Relaxed surfaces of LiMg2AlHg2S6 (P1)

Miller indices refer to the conventional cell with roughly a = 11.9 Å, b = 6.9 Å, c = 6.5 Å, alpha = 90.1°, beta = 90.1°, gamma = 90.0°. A slab's termination, or an adsorbate's site, needn't be the most stable one. Unless it was free, the lattice is the bulk crystal's, which may come from another functional.

A (100) slab (2 Al, 4 Hg, 2 Li, 4 Mg and 12 S atoms), relaxed in r2SCAN+rVV10 with the first 8 atoms held:
24
Lattice="6.5304 0 0 -0.0105 6.9172 0 0 0 24.3522" pbc="T T F"
Li 3.266 2.3 11.235
S 0.863 2.482 11.223
S 4.269 4.467 11.241
Al 6.513 4.559 11.293
S 3.816 1.214 13.248
Hg 6.273 1.338 13.166
S 0.662 5.602 13.263
Hg 3.375 5.691 13.271
S 0.714 1.889 7.173
S 3.817 4.906 7.174
Hg 5.899 3.811 7.403
Hg 2.928 2.688 7.857
S 4.107 1.121 9.387
Mg 6.527 1.058 9.384
Mg 3.283 5.782 9.417
S 0.802 5.653 9.503
S 0.809 2.434 15.267
S 4.256 4.502 15.31
Al 6.515 4.572 15.261
Mg 3.312 2.227 15.447
Mg 6.248 0.845 16.84
S 0.862 5.692 16.912
Li 3.228 5.96 17
S 4.037 1.184 17.411

A (100) slab (2 Al, 4 Hg, 2 Li, 4 Mg and 12 S atoms), relaxed in r2SCAN+rVV10 with the first 8 atoms held:
24
Lattice="6.5304 0 0 -0.0105 6.9172 0 0 0 24.3622" pbc="T T F"
S 0.827 5.696 10.966
S 4.071 1.002 11.148
Mg 6.461 1.064 11.187
Li 3.255 5.716 11.17
Hg 6.349 4.446 13.069
S 0.764 2.114 13.213
S 3.886 4.676 13.187
Hg 3.4 2.19 13.264
S 3.797 1.342 7.043
S 0.617 5.526 7.262
Hg 6.09 0.819 7.674
Hg 3.01 6.061 7.807
Al 6.505 4.587 9.23
Mg 3.284 2.265 9.277
S 0.789 2.442 9.25
S 4.243 4.499 9.28
Mg 6.519 1.106 15.344
S 0.849 5.688 15.283
Mg 3.369 5.705 15.335
S 4.101 1.083 15.378
Al 6.343 4.244 16.653
Li 3.227 2.568 17.016
S 0.847 2.435 17.177
S 4.331 4.663 17.282

A (110) slab (4 Al, 8 Hg, 4 Li, 8 Mg and 24 S atoms), relaxed in r2SCAN+rVV10 with the first 24 atoms held:
48
Lattice="6.5304 0 0 0.0127 13.7718 0 0 0 26.3508" pbc="T T F"
S 0.787 6.176 11.003
S 0.685 13.078 11.034
Hg 3.423 6.171 11.094
S 4.276 10.745 11.128
Al 6.518 10.857 11.13
Hg 3.398 13.116 11.115
S 4.104 3.763 11.171
Mg 6.494 3.901 11.176
Hg 6.372 7.471 12.949
S 0.85 9.917 12.976
Li 3.266 2.874 13.144
Li 3.278 9.751 13.095
S 3.816 0.588 13.215
S 3.909 7.484 13.207
Hg 6.273 0.721 13.281
S 0.863 2.976 13.296
S 4.269 3.955 15.023
S 4.084 10.874 14.99
Al 6.513 3.957 15.128
Mg 3.312 6.208 15.146
Mg 6.473 10.872 15.063
S 0.819 6.056 15.223
Mg 3.289 13.091 15.189
S 0.809 13.212 15.311
S 3.804 10.507 6.93
Hg 5.822 11.609 7.232
S 0.831 13.408 7.264
Li 2.998 12.622 7.476
S 4.251 0.418 8.939
S 4.035 7.276 8.925
Al 0.008 0.494 9.144
Mg 3.314 9.57 9.108
S 0.766 2.587 9.281
S 0.816 9.839 9.298
Mg 3.117 2.441 9.529
Mg 6.279 7.686 9.463
Hg 3.029 2.491 16.59
Mg 6.243 7.607 16.804
S 0.616 2.816 17.02
S 0.72 9.729 17.038
Al 6.527 0.589 17.105
Hg 3.348 9.545 17.119
S 4.245 0.425 17.2
S 4.007 7.087 17.247
Li 3.044 12.667 18.824
Hg 5.968 11.559 18.86
S 0.86 13.517 18.952
S 3.905 10.57 19.369

A (010) slab (4 Al, 8 Hg, 4 Li, 8 Mg and 24 S atoms), relaxed in r2SCAN+rVV10 with the first 24 atoms held:
48
Lattice="6.5304 0 0 0.0232 11.9145 0 0 0 25.9512" pbc="T T F"
S 4.279 1.984 10.63
Hg 6.383 6.066 10.602
Al 6.524 1.932 10.722
S 4.286 9.811 10.672
Al 6.529 9.908 10.731
S 3.92 5.947 10.832
S 0.695 11.876 11.763
S 0.83 3.7 11.858
Mg 3.323 3.871 11.868
Li 3.289 7.964 11.874
S 0.86 8.168 11.854
Hg 3.409 11.868 11.852
S 4.104 3.747 14.12
Mg 6.484 7.945 14.139
S 4.095 7.983 14.077
Mg 6.494 3.863 14.193
S 3.84 11.889 14.292
Hg 6.273 0.057 14.416
S 0.787 5.918 15.187
Hg 3.423 5.867 15.263
Li 3.266 1.987 15.38
Mg 3.3 9.801 15.362
S 0.819 9.844 15.529
S 0.863 1.999 15.562
S 4.092 3.696 6.983
S 3.737 11.761 6.984
S 4.055 7.967 7.076
Mg 6.273 3.928 7.705
Mg 6.299 7.968 7.7
Hg 5.828 0.371 7.765
Li 3.301 1.868 8.218
Hg 3.606 5.768 8.193
S 0.883 5.934 8.309
Mg 3.313 9.844 8.358
S 0.812 9.946 8.637
S 0.899 1.973 8.662
S 4.248 2.029 17.638
Al 6.525 1.995 17.642
Hg 6.534 6.134 17.603
S 4.244 9.814 17.644
Al 6.531 9.881 17.659
S 3.974 6.026 17.784
Hg 2.984 11.882 18.109
Mg 2.976 3.971 18.229
Li 3.029 7.984 18.609
S 0.594 11.902 18.665
S 0.7 3.746 18.815
S 0.714 8.204 18.896

A (210) slab (6 Al, 12 Hg, 6 Li, 12 Mg and 36 S atoms), relaxed in r2SCAN+rVV10 with the first 28 atoms held:
72
Lattice="6.5304 0 0 0.0022 18.25 0 0 0 28.1807" pbc="T T F"
S 0.85 9.639 11.676
Li 3.278 9.521 11.843
Mg 6.494 3.365 11.948
S 4.104 3.234 11.989
Hg 6.372 7.319 12.453
S 3.909 7.416 12.692
Mg 3.289 13.363 12.726
S 0.809 13.517 12.802
S 4.084 11.204 13.265
Mg 6.473 11.225 13.335
S 0.674 17.228 13.321
Hg 3.388 17.29 13.385
Li 3.266 3.041 14.145
Al 6.508 15.162 14.14
S 4.265 15.054 14.175
S 0.863 3.186 14.255
Mg 3.312 6.847 14.942
S 3.816 0.904 14.961
Hg 6.273 1.051 14.979
S 0.819 6.728 15.065
S 4.269 4.678 15.565
S 0.777 10.698 15.555
Hg 3.413 10.722 15.643
Al 6.513 4.714 15.664
S 0.839 14.879 16.192
Li 3.268 14.761 16.359
S 4.094 8.473 16.505
Mg 6.484 8.604 16.464
S 0.758 4.528 7.116
Hg 5.723 2.93 7.747
Li 2.844 3.881 7.788
S 3.764 1.709 8.032
S 0.713 8.365 8.198
S 4.025 5.896 8.674
Mg 6.468 6.078 8.738
Mg 3.012 8.012 8.652
S 0.561 11.973 8.783
Hg 2.905 11.955 9.477
S 4.235 9.831 9.624
Al 6.513 9.941 9.596
S 0.815 16.266 9.63
Li 3.15 16.07 9.737
Hg 6.443 14.051 10.163
Mg 3.323 1.585 10.37
S 3.921 13.946 10.455
S 0.871 1.486 10.707
S 0.751 5.488 11.039
Hg 3.392 5.45 11.08
Al 0.024 17.724 11.092
S 4.287 17.675 11.092
Hg 6.276 12.66 16.719
Mg 3.31 0.44 17.267
S 0.819 0.475 17.404
S 3.883 12.605 17.358
S 0.645 4.254 17.826
S 4.036 16.478 17.817
Hg 3.525 4.498 17.913
Mg 6.442 16.425 17.92
Al 6.252 2.26 18.059
S 4.246 2.093 18.816
Li 3.248 8.165 18.77
S 0.823 8.4 18.826
Hg 5.686 6.766 19.369
Al 6.203 10.147 19.619
Mg 3.315 11.947 19.638
S 0.802 12 19.554
Hg 3.027 15.392 19.796
S 3.595 5.914 19.904
S 0.639 15.997 20.165
S 4.228 9.799 20.327
Mg 6.15 13.923 20.527
S 3.934 13.627 21.256
